Relaxed structures from a DFT study of the gas-phase reaction Si(OCH3)3(CH2CH2CH3) + cyclo[OSiH2OSiH2] → Si(OCH3)2(CH2CH2CH3)(OSiH2OSiH2OCH3); second reactant: a molecular model of a siloxane ring of two Si, surface modeled: silica

They can include metastable forms and fragments. Learned potentials proposed many of the starting structures.

A free molecule (6 C, 20 H, 5 O and 3 Si atoms, singlet), relaxed in ωB97X-D3(BJ):
34
pbc="F F F"
C 3.179 -2.145 -0.504
H 2.924 -3.04 -1.095
H 3.504 -1.364 -1.211
H 4.038 -2.398 0.138
C 1.981 -1.673 0.319
H 1.695 -2.455 1.043
H 2.272 -0.798 0.925
C 0.764 -1.311 -0.545
H 0.433 -2.196 -1.118
H 1.03 -0.541 -1.288
Si -0.674 -0.691 0.433
O -1.311 -1.984 1.211
C -2.373 -1.849 2.14
H -2.044 -1.301 3.04
H -2.701 -2.855 2.443
H -3.231 -1.315 1.698
O -1.82 0.069 -0.471
C -2.276 -0.434 -1.714
H -3.129 0.178 -2.045
H -2.608 -1.483 -1.629
H -1.483 -0.369 -2.478
O -0.255 0.461 1.523
Si -0.971 1.887 1.888
H -2.398 1.667 2.223
H -0.241 2.463 3.039
O -0.868 2.946 0.65
Si -0.617 3.009 -0.963
H -0.191 4.403 -1.247
H -1.823 2.646 -1.732
O 0.572 1.979 -1.432
C 1.887 2.104 -0.91
H 2.573 1.523 -1.546
H 1.939 1.708 0.118
H 2.222 3.156 -0.904

The reactants' complex (6 C, 20 H, 5 O and 3 Si atoms, singlet), relaxed in ωB97X-D3(BJ):
34
pbc="F F F"
C 1.448 2.781 1.838
H 2.392 2.247 2.034
H 0.941 2.925 2.807
H 1.701 3.776 1.439
C 0.569 1.994 0.868
H -0.353 2.564 0.658
H 1.087 1.892 -0.1
C 0.203 0.596 1.386
H 1.115 0.006 1.557
H -0.306 0.683 2.364
Si -0.951 -0.314 0.261
O -0.978 -1.928 0.461
C 0.075 -2.836 0.722
H 0.885 -2.368 1.303
H -0.334 -3.682 1.296
H 0.501 -3.214 -0.22
O -2.499 0.18 0.498
C -3.24 -0.181 1.649
H -4.244 0.263 1.571
H -3.339 -1.276 1.73
H -2.765 0.198 2.572
O -0.73 0.133 -1.347
C -1.823 0.464 -2.209
H -2.436 -0.426 -2.412
H -1.399 0.843 -3.15
H -2.447 1.24 -1.747
O 1.57 -0.786 -0.869
Si 3.071 -1.238 -1.454
H 3.354 -2.678 -1.226
H 4.174 -0.423 -0.89
O 2.613 -0.845 -2.979
Si 1.041 -0.365 -2.428
H 0.136 -1.282 -3.154
H 0.965 1.056 -2.828
